Relaxed structures: CN

In CN, every C atom was replaced by Si or Ge. Each began in the structure of CN, and the atoms and the lattice relaxed within its symmetry.

CN (Pnnm), relaxed in WC (GPAW):
{"group": "Pnnm", "cell": {"a": 3.927, "b": 5.277, "c": 2.362}, "sites": [["C", "4g", 0.049, 0.1462, 0], ["N", "4g", 0.243, 0.1917, 0.5]]}

CN (Pnnm), relaxed in HSE03 (VASP):
{"group": "Pnnm", "cell": {"a": 3.917, "b": 5.266, "c": 2.36}, "sites": [["C", "4g", 0.0476, 0.1462, 0], ["N", "4g", 0.2413, 0.1929, 0.5]]}

SiN (Pnnm), relaxed in WC (GPAW):
{"group": "Pnnm", "cell": {"a": 4.815, "b": 7.237, "c": 2.896}, "sites": [["N", "4g", 0.2204, 0.2228, 0.5], ["Si", "4g", 0.04, 0.1604, 0]]}

GeN (Pnnm), relaxed in PBEsol (VASP):
{"group": "Pnnm", "cell": {"a": 4.955, "b": 7.72, "c": 3.063}, "sites": [["Ge", "4g", 0.0595, 0.1549, 0], ["N", "4g", 0.2493, 0.7066, 0]]}

GeN (Pnnm), relaxed in WC (GPAW):
{"group": "Pnnm", "cell": {"a": 4.982, "b": 7.739, "c": 3.08}, "sites": [["Ge", "4g", 0.059, 0.1547, 0], ["N", "4g", 0.249, 0.7059, 0]]}

GeN (Pnnm), relaxed in HSE03 (VASP):
{"group": "Pnnm", "cell": {"a": 5.025, "b": 7.671, "c": 3.061}, "sites": [["Ge", "4g", 0.042, 0.1586, 0], ["N", "4g", 0.2205, 0.2219, 0.5]]}
